Relaxed surfaces of PdSiO3 (R-3)

Miller indices refer to the conventional cell with roughly a = 14.8 Å, c = 8.0 Å. A slab's termination, or an adsorbate's site, needn't be the most stable one. Unless it was free, the lattice is the bulk crystal's, which may come from another functional.

A (10-11) slab with H2O added as an adsorbate (2 H, 37 O, 12 Pd and 12 Si atoms), relaxed in r2SCAN with the first 21 atoms held:
63
Lattice="8.917 0 0 -3.2827 8.2908 0 0 0 27.1438" pbc="T T F"
O 2.876 1.045 6.342
Pd -1.535 4.264 6.53
O 0.201 5.43 6.505
Pd -0.091 7.43 6.608
O 5.92 3.002 6.765
O 1.997 3.5 7.088
Si 2.605 2.049 7.564
Si 0.856 4.47 7.668
O -0.498 3.631 8.108
Si 5.448 2.916 8.301
O 3.944 2.349 8.433
O 1.457 1.45 8.574
O 0.128 7.619 8.607
Pd -0.532 1.792 8.803
O 5.507 4.427 8.929
O 1.317 5.271 8.982
O 6.423 1.95 9.235
O 2.754 7.35 9.265
Pd -1.767 7.857 9.263
Si 1.25 6.81 9.489
O 5.218 8.262 9.623
O -1.746 6.094 10.234
Si 5.839 5.132 10.334
Si 3.993 7.459 10.302
O 4.534 6.007 10.751
O 0.847 7.016 11.047
Pd 6.53 2.009 11.267
O 6.201 3.986 11.416
O 6.761 0.023 11.595
Pd -0.912 6.671 11.999
Pd 1.835 7.821 12.642
O 6.364 6.186 13.057
O 6.907 2.221 13.229
Pd 6.589 4.201 13.374
O 0.082 7.469 13.589
O 8.589 0.2 13.886
Si 7.281 1.07 14.299
O 5.949 0.109 14.406
Si 5.861 7.048 14.353
O 4.643 6.255 15.059
Si -0.291 7.669 15.159
O 6.721 4.264 15.409
Pd 2.695 6.658 15.404
O -1.813 7.173 15.378
O 2.957 0.933 15.653
O 7.621 1.777 15.703
Pd 4.771 4.436 15.873
O 0.798 6.877 16.066
O 0.285 3.845 16.174
O 2.782 4.789 16.171
Si -1.233 3.281 16.334
O 4.749 2.599 16.583
Si 3.422 1.703 16.978
Si 1.626 4.054 17.02
O 2.234 2.648 17.55
O 7.273 3.207 17.882
Pd 1.055 7.098 18.114
O 4.064 0.796 18.177
Pd 5.797 1.946 18.154
O 1.239 5.033 18.307
H 1.487 4.892 19.228
O 1.461 7.088 19.999
H 0.835 7.688 20.424

A (10-11) slab with H2O added as an adsorbate (2 H, 37 O, 12 Pd and 12 Si atoms), relaxed in r2SCAN with the first 21 atoms held:
63
Lattice="8.917 0 0 -3.2827 8.2908 0 0 0 27.1438" pbc="T T F"
O 2.876 1.045 6.342
Pd -1.535 4.264 6.53
O 0.201 5.43 6.505
Pd -0.091 7.43 6.608
O 5.92 3.002 6.765
O 1.997 3.5 7.088
Si 2.605 2.049 7.564
Si 0.856 4.47 7.668
O -0.498 3.631 8.108
Si 5.448 2.916 8.301
O 3.944 2.349 8.433
O 1.457 1.45 8.574
O 0.128 7.619 8.607
Pd -0.532 1.792 8.803
O 5.507 4.427 8.929
O 1.317 5.271 8.982
O 6.423 1.95 9.235
O 2.754 7.35 9.265
Pd -1.767 7.857 9.263
Si 1.25 6.81 9.489
O 5.218 8.262 9.623
O -1.745 6.095 10.232
Si 5.841 5.131 10.333
Si 3.993 7.458 10.302
O 4.535 6.006 10.75
O 0.849 7.014 11.048
Pd 6.534 2.008 11.267
O 6.211 3.985 11.411
O 6.761 0.021 11.597
Pd -0.912 6.667 11.997
Pd 1.835 7.823 12.644
O 6.357 6.185 13.046
O 6.917 2.222 13.228
Pd 6.584 4.198 13.372
O 0.079 7.464 13.594
O 8.59 0.2 13.896
Si 7.284 1.076 14.306
Si 5.848 7.037 14.344
O 5.95 0.115 14.407
O 4.621 6.24 15.027
Si -0.324 7.686 15.15
O 6.685 4.253 15.405
Pd 2.687 6.652 15.389
O -1.827 7.139 15.377
O 2.873 0.945 15.632
O 7.616 1.782 15.712
Pd 4.728 4.421 15.847
O 2.742 4.777 16.104
O 0.796 6.917 16.06
O 0.247 3.875 16.209
Si -1.253 3.293 16.339
O 4.688 2.581 16.533
Si 3.335 1.729 16.955
Si 1.586 4.149 17.08
O 2.187 2.691 17.54
O 7.194 3.206 17.876
O 3.983 0.776 18.124
Pd 5.723 1.944 18.108
Pd 0.993 7.06 18.051
O 1.302 5.111 18.334
H 1.348 5.922 19.985
O 1.259 6.896 20.112
H 0.409 7.043 20.544

A (10-11) slab with H2O added as an adsorbate (2 H, 37 O, 12 Pd and 12 Si atoms), relaxed in r2SCAN with the first 21 atoms held:
63
Lattice="8.917 0 0 -3.2827 8.2908 0 0 0 27.1438" pbc="T T F"
O 2.876 1.045 6.342
Pd -1.535 4.264 6.53
O 0.201 5.43 6.505
Pd -0.091 7.43 6.608
O 5.92 3.002 6.765
O 1.997 3.5 7.088
Si 2.605 2.049 7.564
Si 0.856 4.47 7.668
O -0.498 3.631 8.108
Si 5.448 2.916 8.301
O 3.944 2.349 8.433
O 1.457 1.45 8.574
O 0.128 7.619 8.607
Pd -0.532 1.792 8.803
O 5.507 4.427 8.929
O 1.317 5.271 8.982
O 6.423 1.95 9.235
O 2.754 7.35 9.265
Pd -1.767 7.857 9.263
Si 1.25 6.81 9.489
O 5.218 8.262 9.623
O -1.744 6.094 10.233
Si 5.841 5.131 10.334
Si 3.993 7.458 10.302
O 4.536 6.006 10.751
O 0.849 7.018 11.048
Pd 6.531 2.007 11.267
O 6.207 3.984 11.413
O 6.76 0.02 11.596
Pd -0.91 6.667 11.998
Pd 1.835 7.824 12.645
O 6.365 6.181 13.048
O 6.905 2.217 13.227
Pd 6.587 4.195 13.374
O 0.077 7.475 13.594
O 8.591 0.197 13.877
Si 7.286 1.07 14.299
Si 5.849 7.039 14.339
O 5.954 0.107 14.409
O 4.627 6.243 15.028
Si -0.324 7.689 15.152
O 6.701 4.249 15.409
Pd 2.694 6.64 15.387
O -1.83 7.152 15.377
O 2.9 0.937 15.658
O 7.634 1.774 15.7
Pd 4.741 4.419 15.85
O 0.794 6.872 16.033
O 2.758 4.764 16.097
O 0.273 3.858 16.18
Si -1.229 3.285 16.325
O 4.698 2.59 16.585
Si 3.355 1.735 16.979
Si 1.596 4.147 17.077
O 2.187 2.686 17.553
O 7.25 3.195 17.874
Pd 0.982 7.046 18.032
O 4.004 0.762 18.137
Pd 5.759 1.926 18.117
O 1.296 5.133 18.307
H 7.458 0.468 19.446
H 7.683 2 19.439
O 7.033 1.304 19.671

A (10-11) slab with NH3 added as an adsorbate (3 H, 1 N, 36 O, 12 Pd and 12 Si atoms), relaxed in r2SCAN with the first 21 atoms held:
64
Lattice="8.917 0 0 -3.2827 8.2908 0 0 0 27.1438" pbc="T T F"
O 2.876 1.045 6.342
Pd -1.535 4.264 6.53
O 0.201 5.43 6.505
Pd -0.091 7.43 6.608
O 5.92 3.002 6.765
O 1.997 3.5 7.088
Si 2.605 2.049 7.564
Si 0.856 4.47 7.668
O -0.498 3.631 8.108
Si 5.448 2.916 8.301
O 3.944 2.349 8.433
O 1.457 1.45 8.574
O 0.128 7.619 8.607
Pd -0.532 1.792 8.803
O 5.507 4.427 8.929
O 1.317 5.271 8.982
O 6.423 1.95 9.235
O 2.754 7.35 9.265
Pd -1.767 7.857 9.263
Si 1.25 6.81 9.489
O 5.218 8.262 9.623
O -1.747 6.093 10.234
Si 5.838 5.132 10.334
Si 3.993 7.459 10.301
O 4.534 6.007 10.751
O 0.845 7.019 11.046
Pd 6.53 2.009 11.267
O 6.197 3.986 11.417
O 6.763 0.022 11.595
Pd -0.915 6.676 11.998
Pd 1.835 7.824 12.64
O 6.363 6.187 13.063
O 6.904 2.221 13.23
Pd 6.59 4.202 13.374
O 0.076 7.491 13.579
O 8.589 0.2 13.885
Si 7.282 1.07 14.299
O 5.953 0.105 14.407
Si 5.866 7.052 14.359
O 4.654 6.266 15.086
Si -0.283 7.68 15.153
O 6.732 4.269 15.406
Pd 2.703 6.662 15.421
O -1.805 7.184 15.378
O 2.964 0.94 15.659
O 7.627 1.782 15.701
Pd 4.782 4.443 15.891
O 0.804 6.883 16.049
O 0.311 3.835 16.168
O 2.803 4.815 16.239
Si -1.214 3.288 16.325
O 4.756 2.6 16.581
Si 3.435 1.698 16.99
Si 1.633 4.054 17.05
O 2.25 2.644 17.565
O 7.288 3.225 17.874
Pd 5.817 1.963 18.144
Pd 1.022 7.069 18.138
O 4.093 0.791 18.179
O 1.167 4.995 18.334
H 1.531 5.018 19.239
N 1.359 6.916 20.072
H 2.035 7.63 20.341
H 0.501 7.2 20.544

A (10-11) slab with NH3 added as an adsorbate (3 H, 1 N, 36 O, 12 Pd and 12 Si atoms), relaxed in r2SCAN with the first 21 atoms held:
64
Lattice="8.917 0 0 -3.2827 8.2908 0 0 0 27.1438" pbc="T T F"
O 2.876 1.045 6.342
Pd -1.535 4.264 6.53
O 0.201 5.43 6.505
Pd -0.091 7.43 6.608
O 5.92 3.002 6.765
O 1.997 3.5 7.088
Si 2.605 2.049 7.564
Si 0.856 4.47 7.668
O -0.498 3.631 8.108
Si 5.448 2.916 8.301
O 3.944 2.349 8.433
O 1.457 1.45 8.574
O 0.128 7.619 8.607
Pd -0.532 1.792 8.803
O 5.507 4.427 8.929
O 1.317 5.271 8.982
O 6.423 1.95 9.235
O 2.754 7.35 9.265
Pd -1.767 7.857 9.263
Si 1.25 6.81 9.489
O 5.218 8.262 9.623
O -1.745 6.094 10.234
Si 5.84 5.13 10.335
Si 3.993 7.458 10.301
O 4.535 6.007 10.751
O 0.847 7.018 11.047
Pd 6.529 2.008 11.267
O 6.204 3.985 11.415
O 6.759 0.02 11.595
Pd -0.91 6.668 11.999
Pd 1.835 7.822 12.644
O 6.367 6.182 13.054
O 6.899 2.216 13.228
Pd 6.586 4.195 13.378
O 0.076 7.48 13.593
O 8.59 0.199 13.871
Si 7.284 1.068 14.297
Si 5.851 7.045 14.341
O 5.955 0.1 14.407
O 4.631 6.25 15.036
Si -0.319 7.695 15.152
O 6.706 4.25 15.412
Pd 2.696 6.636 15.391
O -1.828 7.169 15.379
O 2.926 0.94 15.662
O 7.628 1.768 15.7
Pd 4.746 4.424 15.859
O 0.793 6.861 16.028
O 2.762 4.766 16.117
O 0.277 3.842 16.177
Si -1.23 3.278 16.33
O 4.708 2.609 16.622
Si 3.374 1.738 16.987
Si 1.594 4.133 17.08
O 2.192 2.675 17.562
O 7.259 3.183 17.879
Pd 0.974 7.029 18.027
O 4.013 0.748 18.143
Pd 5.796 1.882 18.129
O 1.282 5.115 18.314
H 7.328 0.153 19.365
H 7.818 1.726 19.515
N 7.02 1.095 19.578
H 6.649 1.114 20.521

A (10-11) slab with NH3 added as an adsorbate (3 H, 1 N, 36 O, 12 Pd and 12 Si atoms), relaxed in r2SCAN with the first 21 atoms held:
64
Lattice="8.917 0 0 -3.2827 8.2908 0 0 0 27.1438" pbc="T T F"
O 2.876 1.045 6.342
Pd -1.535 4.264 6.53
O 0.201 5.43 6.505
Pd -0.091 7.43 6.608
O 5.92 3.002 6.765
O 1.997 3.5 7.088
Si 2.605 2.049 7.564
Si 0.856 4.47 7.668
O -0.498 3.631 8.108
Si 5.448 2.916 8.301
O 3.944 2.349 8.433
O 1.457 1.45 8.574
O 0.128 7.619 8.607
Pd -0.532 1.792 8.803
O 5.507 4.427 8.929
O 1.317 5.271 8.982
O 6.423 1.95 9.235
O 2.754 7.35 9.265
Pd -1.767 7.857 9.263
Si 1.25 6.81 9.489
O 5.218 8.262 9.623
O -1.744 6.095 10.232
Si 5.841 5.132 10.333
Si 3.993 7.458 10.302
O 4.535 6.006 10.75
O 0.849 7.014 11.048
Pd 6.534 2.008 11.267
O 6.212 3.985 11.41
O 6.761 0.021 11.597
Pd -0.912 6.668 11.997
Pd 1.834 7.823 12.645
O 6.358 6.185 13.046
O 6.919 2.221 13.228
Pd 6.585 4.198 13.37
O 0.079 7.463 13.595
O 8.592 0.199 13.898
Si 7.283 1.073 14.305
Si 5.852 7.037 14.345
O 5.949 0.114 14.407
O 4.625 6.242 15.033
Si -0.316 7.673 15.156
O 6.686 4.254 15.403
Pd 2.687 6.652 15.391
O -1.824 7.134 15.378
O 2.877 0.933 15.642
O 7.612 1.78 15.713
Pd 4.729 4.423 15.847
O 2.747 4.78 16.106
O 0.798 6.905 16.068
O 0.255 3.867 16.188
Si -1.245 3.294 16.329
O 4.681 2.583 16.528
Si 3.33 1.731 16.958
Si 1.582 4.159 17.078
O 2.183 2.696 17.539
O 7.206 3.213 17.87
O 3.984 0.793 18.138
Pd 5.73 1.958 18.097
Pd 0.988 7.063 18.082
O 1.287 5.11 18.332
N 1.137 7.041 20.107
H 1.163 6.041 20.294
H 0.334 7.474 20.546
H 1.982 7.478 20.455

A (10-11) slab (36 O, 12 Pd and 12 Si atoms), relaxed in r2SCAN with the first 21 atoms held:
60
Lattice="8.917 0 0 -3.2827 8.2908 0 0 0 27.1438" pbc="T T F"
O 2.876 1.045 6.342
Pd -1.535 4.264 6.53
O 0.201 5.43 6.505
Pd -0.091 7.43 6.608
O 5.92 3.002 6.765
O 1.997 3.5 7.088
Si 2.605 2.049 7.564
Si 0.856 4.47 7.668
O -0.498 3.631 8.108
Si 5.448 2.916 8.301
O 3.944 2.349 8.433
O 1.457 1.45 8.574
O 0.128 7.619 8.607
Pd -0.532 1.792 8.803
O 5.507 4.427 8.929
O 1.317 5.271 8.982
O 6.423 1.95 9.235
O 2.754 7.35 9.265
Pd -1.767 7.857 9.263
Si 1.25 6.81 9.489
O 5.218 8.262 9.623
O -1.744 6.094 10.232
Si 5.841 5.131 10.334
Si 3.993 7.458 10.302
O 4.536 6.006 10.75
O 0.849 7.018 11.048
Pd 6.533 2.007 11.268
O 6.209 3.984 11.411
O 6.76 0.02 11.597
Pd -0.911 6.67 11.996
Pd 1.833 7.826 12.645
O 6.361 6.184 13.043
O 6.911 2.22 13.229
Pd 6.588 4.197 13.372
O 0.073 7.479 13.593
O 8.586 0.198 13.89
Si 7.281 1.074 14.307
Si 5.846 7.037 14.339
O 5.948 0.111 14.409
O 4.62 6.234 15.018
Si -0.329 7.685 15.152
O 6.697 4.254 15.404
Pd 2.689 6.638 15.378
O -1.832 7.142 15.375
O 2.883 0.933 15.659
O 7.616 1.779 15.711
Pd 4.735 4.413 15.837
O 0.794 6.878 16.034
O 2.746 4.756 16.067
O 0.26 3.858 16.21
Si -1.244 3.289 16.339
O 4.701 2.573 16.532
Si 3.346 1.735 16.972
Si 1.599 4.156 17.078
O 2.206 2.705 17.552
O 7.199 3.205 17.875
Pd 1.011 7.066 18.033
O 4.003 0.775 18.135
Pd 5.736 1.945 18.114
O 1.329 5.16 18.3
